Relaxed structures: I4/mmm Ba2ZrS4(001) on F-43m AlAs(100)

5 cells of Ba2ZrS4(001) on 8 of AlAs(100), with [120] along [001]; the film is strained by +2.2% and +2.2% in the plane and −1.0% along its normal. The learned potential PET-MAD placed the film on the substrate, for up to three pairs of terminations. DFT then relaxed up to 6 Å on each side of the interface, with the rest of the substrate held and the rest of the film rigid, and the same atoms of each slab alone.

The interface (56 Al, 56 As, 30 Ba, 60 S and 15 Zr atoms), relaxed in r2SCAN+rVV10:
217
Lattice="8.0146 8.0146 0 -8.0146 8.0146 0 0 0 53.76" pbc="T T F"
As -2.002 3.728 6.556
As 2.004 4.293 6.558
As -6.01 7.735 6.556
As 2.005 7.735 6.556
As -2.003 8.3 6.558
As 6.011 8.3 6.558
As -2.002 11.743 6.556
As 2.004 12.307 6.558
Al 2.007 2.007 6.735
Al -2.001 6.014 6.735
Al 6.014 6.014 6.735
Al 2.007 10.021 6.735
Al -4.006 4.005 8.028
Al 0 4.005 8.028
Al -8.013 8.013 8.028
Al -4.008 8.012 8.028
Al 0.002 8.013 8.028
Al 4.007 8.012 8.028
Al -4.006 12.02 8.028
Al 0 12.019 8.028
As 0.015 2 9.478
As -3.993 6.007 9.478
As -0.015 6.009 9.478
As 4.022 6.007 9.478
As -4.022 10.016 9.478
As 0.015 10.014 9.478
As 3.992 10.016 9.478
As -0.015 14.023 9.478
Al -2.004 2.004 10.891
Al 2.004 2.004 10.891
Al -6.011 6.011 10.891
Al -2.004 6.011 10.891
Al 2.004 6.011 10.891
Al 6.011 6.011 10.891
Al -2.004 10.018 10.891
Al 2.004 10.018 10.891
As -2.004 4.007 12.307
As 2.004 4.007 12.307
As -6.011 8.015 12.307
As -2.004 8.015 12.307
As 2.004 8.015 12.307
As 6.011 8.015 12.307
As -2.004 12.022 12.307
As 2.004 12.022 12.307
Al 0 0 13.724
Al -4.007 4.007 13.724
Al 0 4.007 13.724
Al 4.007 4.007 13.724
Al -4.007 8.015 13.724
Al 0 8.015 13.724
Al 4.007 8.015 13.724
Al 0 12.022 13.724
As 0 2.004 15.141
As -4.007 6.011 15.141
As 0 6.011 15.141
As 4.007 6.011 15.141
As -4.007 10.018 15.141
As 0 10.018 15.141
As 4.007 10.018 15.141
As 0 14.026 15.141
Al -2.004 2.004 16.558
Al 2.004 2.004 16.558
Al -6.011 6.011 16.558
Al -2.004 6.011 16.558
Al 2.004 6.011 16.558
Al 6.011 6.011 16.558
Al -2.004 10.018 16.558
Al 2.004 10.018 16.558
As -2.004 4.007 17.975
As 2.004 4.007 17.975
As -6.011 8.015 17.975
As -2.004 8.015 17.975
As 2.004 8.015 17.975
As 6.011 8.015 17.975
As -2.004 12.022 17.975
As 2.004 12.022 17.975
Al 0 0 19.412
Al 0.004 3.937 19.381
Al -4.007 4.008 19.394
Al 4.007 4.007 19.388
Al -4.003 7.978 19.398
Al 0 8.016 19.376
Al 4.003 8.051 19.399
Al -0.004 12.092 19.38
As -0.004 5.96 20.713
As 0.005 10.072 20.715
As -4 5.976 20.846
As 3.969 6.033 20.783
As -3.97 9.995 20.781
As 3.998 10.054 20.846
As 0.007 1.971 20.878
As -0.009 14.057 20.877
Al -1.931 5.869 22.196
Al 1.932 6.045 22.176
Al 5.925 5.967 22.244
Al -1.933 9.981 22.175
Al -5.925 10.06 22.242
Al 1.933 10.166 22.199
Al -5.982 6.073 22.302
Al 5.978 9.956 22.302
As -1.583 7.898 23.518
As 1.588 8.134 23.517
As 2.299 4.097 23.66
As -2.304 11.928 23.659
As -2.022 3.919 23.794
As 6.032 7.938 23.784
As -6.033 8.09 23.784
As 2.018 12.117 23.806
Al 0.216 3.348 24.446
Al 3.714 7.696 24.358
Al -3.713 8.318 24.357
Al -0.224 12.674 24.455
S 0.597 2.388 26.465
S 3.095 7.237 26.503
S -3.104 8.757 26.508
Ba 1.364 10.161 26.543
S -0.627 13.637 26.468
Ba -1.367 5.798 26.572
Ba -4.012 12.01 26.629
S 4.013 11.97 26.656
Ba -5.818 7.048 26.951
Ba 5.803 8.95 26.961
S -0.009 7.995 28.733
S 1.603 4.828 28.911
S -1.618 11.169 28.91
Zr 0.793 2.44 29.123
S -3.232 6.422 29.105
Zr 2.442 7.177 29.106
Zr -2.457 8.822 29.102
S 3.207 9.572 29.115
Zr 3.997 12.005 29.092
Zr -0.809 13.558 29.121
S -0.005 16.014 29.067
S -1.588 3.236 29.166
S 4.845 6.344 29.165
S -4.861 9.653 29.162
S 1.573 12.762 29.151
Ba -0.809 5.592 31.246
Ba -5.618 7.195 31.246
Ba 5.603 8.798 31.246
Ba 0.794 10.401 31.246
Ba -4.015 12.004 31.246
S 0.794 2.386 31.614
S 2.396 7.195 31.614
S -2.412 8.798 31.614
S 3.999 12.004 31.614
S -0.809 13.607 31.614
S -0.809 5.591 34.305
S -5.618 7.194 34.305
S 5.603 8.797 34.305
S 0.794 10.4 34.305
S -4.015 12.003 34.305
Ba 0.794 2.385 34.672
Ba 2.397 7.193 34.672
Ba -2.412 8.796 34.672
Ba 4 12.002 34.672
Ba -0.809 13.605 34.672
S -1.607 3.186 36.859
S 1.594 4.79 36.863
Zr -0.81 5.593 36.861
S -3.215 6.393 36.863
S 4.805 6.392 36.859
Zr -5.619 7.196 36.861
S -0.004 7.995 36.859
Zr 5.601 8.799 36.861
S -4.813 9.598 36.859
S 3.197 9.599 36.863
Zr 0.793 10.401 36.861
S -1.611 11.202 36.863
Zr -4.016 12.004 36.861
S 1.599 12.804 36.859
S -0.009 16.011 36.863
Ba 0.794 2.386 39.05
Ba 2.397 7.195 39.05
Ba -2.412 8.798 39.05
Ba 4 12.004 39.05
Ba -0.809 13.607 39.05
S -0.809 5.592 39.418
S -5.618 7.195 39.418
S 5.602 8.798 39.418
S 0.794 10.401 39.418
S -4.015 12.004 39.418
S 0.794 2.385 42.109
S 2.397 7.194 42.109
S -2.412 8.797 42.109
S 4 12.003 42.109
S -0.809 13.606 42.109
Ba -0.809 5.59 42.477
Ba -5.618 7.193 42.477
Ba 5.603 8.796 42.477
Ba 0.794 10.399 42.477
Ba -4.015 12.002 42.477
Zr 0.8 2.388 44.703
S -1.609 3.187 44.669
S 1.6 4.788 44.667
S -3.208 6.391 44.667
S 4.803 6.393 44.669
Zr 2.403 7.197 44.703
S -0.006 7.996 44.669
Zr -2.406 8.799 44.703
S -4.815 9.599 44.669
S 3.203 9.597 44.667
S -1.606 11.2 44.667
Zr 4.006 12.005 44.703
S 1.597 12.804 44.669
Zr -0.803 13.608 44.703
S -0.003 16.008 44.667
Ba -0.8 5.594 46.751
Ba -5.609 7.197 46.751
Ba 5.612 8.799 46.751
Ba 0.803 10.402 46.751
Ba -4.006 12.005 46.751
S 0.788 2.378 47.215
S 2.391 7.187 47.215
S -2.418 8.79 47.215
S 3.994 11.996 47.215
S -0.815 13.599 47.215

The strained slab of I4/mmm Ba2ZrS4(001) alone (30 Ba, 60 S and 15 Zr atoms), relaxed in r2SCAN+rVV10:
105
Lattice="8.0146 8.0146 0 -8.0146 8.0146 0 0 0 34.56" pbc="T T F"
S 0.722 2.231 6.932
S -3.933 3.978 6.927
S 2.354 7.196 6.931
S -2.27 8.741 6.93
S -0.888 13.72 6.931
Ba 4.042 4.098 7.393
Ba -0.864 5.651 7.388
Ba -5.691 7.239 7.39
Ba 5.67 8.82 7.39
Ba 0.785 10.301 7.387
Zr 0.783 2.398 9.44
S 1.602 4.785 9.432
Zr 2.392 7.203 9.449
Zr -2.42 8.802 9.443
S -4.804 9.63 9.416
S -1.606 11.209 9.447
Zr 3.995 12.006 9.426
S 1.585 12.79 9.413
Zr -0.809 13.618 9.448
S -1.604 3.21 9.494
S -3.247 6.411 9.477
S 4.793 6.402 9.499
S -0.007 7.992 9.534
S 3.204 9.599 9.467
S 0.008 16.006 9.553
Ba -0.809 5.594 11.664
Ba -5.618 7.197 11.664
Ba 5.602 8.8 11.664
Ba 0.793 10.403 11.664
Ba -4.015 12.006 11.664
S 0.793 2.388 12.032
S 2.396 7.197 12.032
S -2.413 8.8 12.032
S 3.999 12.005 12.032
S -0.81 13.608 12.032
S -0.809 5.593 14.723
S -5.618 7.196 14.723
S 5.602 8.799 14.723
S 0.793 10.402 14.723
S -4.015 12.005 14.723
Ba 0.793 2.386 15.09
Ba 2.396 7.195 15.09
Ba -2.413 8.798 15.09
Ba 3.999 12.004 15.09
Ba -0.81 13.607 15.09
S -1.607 3.188 17.277
S 1.594 4.792 17.281
Zr -0.811 5.594 17.279
S -3.215 6.395 17.281
S 4.804 6.394 17.277
Zr -5.62 7.197 17.279
S -0.004 7.997 17.277
Zr 5.601 8.8 17.279
S -4.813 9.6 17.277
S 3.197 9.601 17.281
Zr 0.792 10.403 17.279
S -1.612 11.204 17.281
Zr -4.017 12.006 17.279
S 1.599 12.805 17.277
S -0.009 16.012 17.281
Ba 0.793 2.388 19.468
Ba 2.396 7.197 19.468
Ba -2.412 8.8 19.468
Ba 3.999 12.006 19.468
Ba -0.809 13.609 19.468
S -0.81 5.594 19.836
S -5.619 7.197 19.836
S 5.602 8.8 19.836
S 0.793 10.403 19.836
S -4.016 12.005 19.836
S 0.793 2.387 22.527
S 2.396 7.196 22.527
S -2.412 8.799 22.527
S 3.999 12.005 22.527
S -0.809 13.608 22.527
Ba -0.81 5.592 22.895
Ba -5.618 7.195 22.895
Ba 5.602 8.798 22.895
Ba 0.793 10.401 22.895
Ba -4.015 12.004 22.895
Zr 0.799 2.389 25.121
S -1.61 3.189 25.087
S 1.6 4.789 25.085
S -3.209 6.392 25.085
S 4.802 6.394 25.087
Zr 2.402 7.198 25.121
S -0.007 7.997 25.087
Zr -2.407 8.801 25.121
S -4.816 9.6 25.087
S 3.203 9.598 25.085
S -1.606 11.201 25.085
Zr 4.005 12.007 25.121
S 1.596 12.806 25.087
Zr -0.804 13.61 25.121
S -0.003 16.01 25.085
Ba -0.801 5.595 27.169
Ba -5.609 7.198 27.169
Ba 5.611 8.801 27.169
Ba 0.802 10.404 27.169
Ba -4.006 12.007 27.169
S 0.788 2.38 27.633
S 2.39 7.189 27.633
S -2.418 8.792 27.633
S 3.993 11.997 27.633
S -0.815 13.6 27.633

The interface (56 Al, 56 As, 30 Ba, 60 S and 15 Zr atoms), relaxed in r2SCAN+rVV10:
217
Lattice="8.0146 8.0146 0 -8.0146 8.0146 0 0 0 57.6" pbc="T T F"
As -2.001 3.984 7.192
As -6.008 7.992 7.192
As 2.006 7.992 7.192
As -2.001 11.999 7.192
Al -3.483 4.006 8.984
Al -0.526 4.009 8.988
Al -7.49 8.014 8.984
Al -4.533 8.017 8.988
Al 0.524 8.014 8.984
Al 3.482 8.017 8.988
Al -3.483 12.021 8.984
Al -0.526 12.024 8.988
As 0.004 2.005 10.3
As -4.003 6.012 10.3
As 0 6.012 10.303
As 4.011 6.012 10.3
As -4.007 10.019 10.303
As 0.004 10.02 10.3
As 4.007 10.019 10.303
As 0 14.026 10.303
Al 2.004 2.028 11.731
Al -2.004 6.035 11.731
Al 2.005 5.987 11.729
Al 6.011 6.035 11.731
Al -2.003 9.994 11.729
Al 2.004 10.042 11.731
Al 6.012 9.994 11.729
Al 2.005 14.001 11.729
As -2.004 4.007 13.141
As 2.004 4.007 13.141
As -6.011 8.015 13.141
As -2.004 8.015 13.141
As 2.004 8.015 13.141
As 6.011 8.015 13.141
As -2.004 12.022 13.141
As 2.004 12.022 13.141
Al 0 0 14.558
Al -4.007 4.007 14.558
Al 0 4.007 14.558
Al 4.007 4.007 14.558
Al -4.007 8.015 14.558
Al 0 8.015 14.558
Al 4.007 8.015 14.558
Al 0 12.022 14.558
As 0 2.004 15.974
As -4.007 6.011 15.974
As 0 6.011 15.974
As 4.007 6.011 15.974
As -4.007 10.018 15.974
As 0 10.018 15.974
As 4.007 10.018 15.974
As 0 14.026 15.974
Al -2.004 2.004 17.391
Al 2.004 2.004 17.391
Al -6.011 6.011 17.391
Al -2.004 6.011 17.391
Al 2.004 6.011 17.391
Al 6.011 6.011 17.391
Al -2.004 10.018 17.391
Al 2.004 10.018 17.391
As -2.004 4.007 18.808
As 2.004 4.007 18.808
As -6.011 8.015 18.808
As -2.004 8.015 18.808
As 2.004 8.015 18.808
As 6.011 8.015 18.808
As -2.004 12.022 18.808
As 2.004 12.022 18.808
Al 0 0 20.225
Al -4.007 4.007 20.225
Al 0 4.007 20.225
Al 4.007 4.007 20.225
Al -4.007 8.015 20.225
Al 0 8.015 20.225
Al 4.007 8.015 20.225
Al 0 12.022 20.225
As -0.039 6.011 21.615
As 4.032 6.02 21.638
As -4.001 10.004 21.635
As 4.03 10.032 21.641
As 0.024 14.028 21.635
As -0.038 1.992 21.652
As -4.023 6.004 21.67
As -0.033 10.031 21.651
Al 1.977 6.032 22.971
Al -6.017 9.952 23.01
Al 2.01 10.075 23.009
Al -1.961 14.052 23.046
Al -2.013 5.992 23.093
Al -2.037 10.015 23.104
Al 5.99 10.03 23.123
Al 1.992 14.019 23.118
As 2.02 3.985 24.304
As 2.026 8.061 24.356
As -6.043 8.006 24.536
As -1.955 7.982 24.514
As 1.975 12.012 24.539
As -2.031 12.07 24.498
As -1.937 4.021 24.58
As 6.022 8.008 24.56
Al 3.913 4.511 25.706
Al -4.003 4.708 25.712
Al -3.987 7.344 25.708
Al 3.935 7.504 25.732
Al 0.083 8.574 25.719
Al -0.053 11.383 25.734
Al 0.156 3.588 25.785
Al 0.011 0.574 25.857
As 3.114 5.987 27.309
As -0.456 9.987 27.548
As 0.315 2.12 27.593
As -4.414 6.021 27.81
S -2.791 5.86 29.398
S -0.519 15.387 29.649
S 1.448 4.625 29.722
S 3.101 9.195 29.659
S -2.178 11.259 29.726
Ba 0.076 7.543 29.925
Ba -5.081 9.693 29.917
Ba 0.973 12.44 29.927
Ba -1.982 2.705 29.981
Ba 4.569 6.137 30.191
S -5.82 6.944 31.898
S -2.679 8.473 32.023
S 0.492 10.053 32.047
S 0.514 2.07 32.057
S -1.116 5.273 32.132
Zr 2.936 9.309 32.136
S 3.642 11.768 32.08
Zr -0.272 15.678 32.107
Zr 1.325 4.485 32.189
Zr -1.899 10.888 32.179
Zr -3.485 6.1 32.255
S 2.115 6.914 32.296
S 5.36 8.538 32.298
S -4.32 11.675 32.344
S -1.016 13.266 32.364
Ba -1.888 2.889 34.367
Ba 4.524 6.095 34.367
Ba -0.285 7.698 34.367
Ba -5.094 9.301 34.367
Ba 1.318 12.507 34.367
S 1.317 4.492 34.735
S -3.491 6.095 34.735
S 2.92 9.301 34.735
S -1.888 10.904 34.735
S -0.285 15.712 34.735
S -1.888 2.888 37.426
S 4.524 6.094 37.426
S -0.285 7.697 37.426
S -5.094 9.3 37.426
S 1.318 12.506 37.426
Ba 1.318 4.49 37.794
Ba -3.491 6.093 37.794
Ba 2.921 9.299 37.794
Ba -1.888 10.902 37.794
Ba -0.285 15.711 37.794
S 0.515 2.087 39.984
Zr -1.889 2.889 39.983
S -1.083 5.292 39.98
Zr 4.522 6.095 39.983
S -5.891 6.895 39.98
S 2.118 6.896 39.984
Zr -0.287 7.698 39.983
S -2.691 8.499 39.984
S 5.329 8.498 39.98
Zr -5.095 9.301 39.983
S 0.52 10.101 39.98
S -4.289 11.704 39.98
S 3.721 11.705 39.984
Zr 1.316 12.507 39.983
S -1.088 13.308 39.984
Ba 1.318 4.492 42.172
Ba -3.491 6.095 42.172
Ba 2.921 9.301 42.172
Ba -1.888 10.904 42.172
Ba -0.285 15.713 42.172
S -1.888 2.889 42.54
S 4.523 6.095 42.54
S -0.285 7.698 42.54
S -5.094 9.301 42.54
S 1.317 12.507 42.54
S 1.318 4.491 45.231
S -3.491 6.094 45.231
S 2.921 9.3 45.231
S -1.888 10.903 45.231
S -0.285 15.712 45.231
Ba -1.888 2.887 45.598
Ba 4.524 6.093 45.598
Ba -0.285 7.696 45.598
Ba -5.094 9.299 45.598
Ba 1.318 12.505 45.598
S 0.521 2.085 47.788
Zr 1.324 4.493 47.825
S -1.085 5.293 47.79
Zr -3.485 6.096 47.825
S -5.894 6.895 47.79
S 2.124 6.893 47.788
S -2.685 8.496 47.788
S 5.327 8.498 47.79
Zr 2.927 9.302 47.825
S 0.518 10.101 47.79
Zr -1.882 10.905 47.825
S -4.291 11.704 47.79
S 3.727 11.702 47.788
S -1.082 13.305 47.788
Zr -0.279 15.714 47.825
Ba -1.879 2.89 49.872
Ba 4.533 6.096 49.872
Ba -0.276 7.699 49.872
Ba -5.085 9.302 49.872
Ba 1.327 12.508 49.872
S 1.312 4.484 50.336
S -3.497 6.087 50.336
S 2.915 9.293 50.336
S -1.894 10.896 50.336
S -0.291 15.704 50.336
